Relaxed structures from a DFT study of the aqueous oxidation of the Si-Si bond of SiH2(OH)-SiH2BH3⁻ (a cluster model of boron-doped silicon) by peracetic acid; 3 further explicit waters

They can include metastable forms and fragments. Learned potentials proposed many of the starting structures.

The reactants' complex (1 B, 2 C, 18 H, 7 O and 2 Si atoms, charge -1, singlet), relaxed in B3LYP-D4 in a continuum of water:
30
pbc="F F F"
B -2.568 -0.976 2.039
Si -0.749 -0.584 2.834
Si 1.112 -1.335 1.598
O 0.949 -1.166 -0.063
O 3.114 1.839 -1.494
O 2.06 2.001 -0.54
C 0.825 1.868 -1.072
C -0.229 2.117 -0.041
O 0.635 1.594 -2.241
O -1.883 0.577 -2.857
O 3.07 -0.76 -1.645
O -1.522 -1.47 -1.037
H -2.721 -0.272 1.034
H -3.444 -0.696 2.864
H -2.628 -2.172 1.736
H -0.477 -1.239 4.163
H -0.463 0.864 3.119
H 1.366 -2.782 1.895
H 2.396 -0.639 1.906
H 0.039 -1.279 -0.461
H 3.18 0.825 -1.565
H -0.753 3.048 -0.309
H 0.194 2.208 0.966
H -0.955 1.293 -0.074
H -1.885 0.278 -3.779
H -1.009 1.009 -2.73
H 2.279 -0.966 -1.076
H 3.817 -1.207 -1.219
H -2.048 -1.218 -0.25
H -1.701 -0.76 -1.701

The products' complex (1 B, 2 C, 18 H, 7 O and 2 Si atoms, charge -1, singlet), relaxed in B3LYP-D4 in a continuum of water:
30
pbc="F F F"
B 0.436 1.637 -3.55
Si -0.976 2.191 -2.263
Si -1.778 -0.507 -0.944
O -0.509 -1.512 -0.625
O -1.286 1.054 -1.016
O -0.509 -0.119 3.101
C -0.326 -1.414 2.975
C -0.724 -2.207 4.186
O 0.129 -1.933 1.952
O 2.785 0.489 0.42
O 1.913 -0.791 -1.826
O 0.35 1.412 1.234
H 1.535 1.607 -2.982
H 0.153 0.525 -4.01
H 0.472 2.476 -4.458
H -2.334 2.436 -2.861
H -0.721 3.44 -1.471
H -2.775 -0.627 0.143
H -2.325 -0.923 -2.253
H -0.229 -1.606 0.322
H 2.536 -0.012 -0.4
H -1.798 -2.057 4.376
H -0.18 -1.835 5.068
H -0.518 -3.273 4.035
H 3.111 -0.185 1.036
H -0.174 0.428 2.294
H 1.661 -0.036 -2.396
H 1.057 -1.114 -1.464
H 1.241 1.088 0.941
H -0.218 1.368 0.434

An intermediate (1 B, 2 C, 18 H, 7 O and 2 Si atoms, charge -1, singlet), relaxed in B3LYP-D4 in a continuum of water:
30
pbc="F F F"
B 1.036 1.412 -2.358
Si -0.164 1.807 -0.783
Si -0.929 -0.059 0.445
O -2.603 -0.304 -1.208
O 0.364 0.041 1.669
O 0.264 -1.053 2.627
C 0.061 -0.637 3.903
C -0.065 0.827 4.169
O 0.001 -1.523 4.734
O 1.148 -1.833 -2.473
O 2.912 -0.284 0.464
O -1.51 -1.787 -3.185
H 2.003 0.737 -1.979
H 0.397 0.786 -3.205
H 1.449 2.474 -2.831
H -1.443 2.526 -1.11
H 0.446 2.678 0.28
H -2.123 0.033 1.32
H -0.706 -1.447 -0.022
H -2.94 0.522 -1.587
H 1.305 -0.866 -2.437
H -0.22 0.979 5.243
H -0.909 1.242 3.598
H 0.842 1.35 3.833
H 1.256 -2.129 -1.556
H -1.857 -2.692 -3.175
H 2.064 -0.184 0.947
H 2.718 0.082 -0.416
H -2.239 -0.825 -1.974
H -0.557 -1.872 -2.931

A reactant or product on its own (1 B, 8 H, 2 O and 2 Si atoms, charge -1, singlet), relaxed in B3LYP-D4 in a continuum of water:
13
pbc="F F F"
B 0.307 -1.667 -0.345
Si 0.345 0.001 -1.439
O -0.126 1.365 -0.527
Si -0.656 1.52 1.008
O 0.244 0.599 2.05
H 0.638 -2.636 -1.038
H 1.096 -1.555 0.608
H -0.844 -1.818 0.083
H 1.666 0.415 -2.025
H -0.571 0.032 -2.629
H -0.492 2.919 1.454
H -2.082 1.117 1.086
H 0.475 -0.291 1.715
